Relaxed crystal structures

CsPbBi (Imm2), relaxed in r2SCAN+rVV10:
{"group": "Imm2", "cell": {"a": 7.214, "b": 6.952, "c": 10.02}, "sites": [["Cs", "2a", 0, 0, 0], ["Cs", "2b", 0, 0.5, 0.2463], ["Pb", "4c", 0.2171, 0, 0.3929], ["Bi", "4d", 0, 0.219, 0.6141]]}

CsSnSb (Imm2), relaxed in r2SCAN+rVV10:
{"group": "Imm2", "cell": {"a": 7.144, "b": 6.848, "c": 9.912}, "sites": [["Cs", "2a", 0, 0, 0], ["Cs", "2b", 0, 0.5, 0.2467], ["Sn", "4c", 0.2084, 0, 0.3987], ["Sb", "4d", 0, 0.2092, 0.6095]]}

CsPbSb (Imm2), relaxed in r2SCAN+rVV10:
{"group": "Imm2", "cell": {"a": 7.053, "b": 7.003, "c": 9.904}, "sites": [["Cs", "2a", 0, 0, 0], ["Cs", "2b", 0, 0.5, 0.2523], ["Pb", "4c", 0.2231, 0, 0.392], ["Sb", "4d", 0, 0.2045, 0.6105]]}

RbPbSb (Imm2), relaxed in r2SCAN+rVV10:
{"group": "Imm2", "cell": {"a": 6.905, "b": 6.789, "c": 9.604}, "sites": [["Rb", "2a", 0, 0, 0], ["Rb", "2b", 0, 0.5, 0.2505], ["Pb", "4c", 0.2294, 0, 0.3867], ["Sb", "4d", 0, 0.2116, 0.6141]]}

CsPbAs (Imm2), relaxed in r2SCAN+rVV10:
{"group": "Imm2", "cell": {"a": 6.852, "b": 6.95, "c": 9.517}, "sites": [["Cs", "2a", 0, 0, 0], ["Cs", "2b", 0, 0.5, 0.2645], ["Pb", "4c", 0.2269, 0, 0.3982], ["As", "4d", 0, 0.1776, 0.6106]]}

RbPbBi (Imm2), relaxed in r2SCAN+rVV10:
{"group": "Imm2", "cell": {"a": 6.668, "b": 6.849, "c": 9.792}, "sites": [["Rb", "2a", 0, 0, 0], ["Rb", "2b", 0, 0.5, 0.2522], ["Pb", "4c", 0.2406, 0, 0.3878], ["Bi", "4d", 0, 0.2379, 0.6129]]}

CsPbSb (Cmc21), relaxed in r2SCAN+rVV10:
{"group": "Cmc2_1", "cell": {"a": 4.58, "b": 13.505, "c": 7.622}, "sites": [["Cs", "4a", 0, 0.0259, 0], ["Pb", "4a", 0, 0.3156, 0.2001], ["Sb", "4a", 0, 0.3155, 0.7997]]}
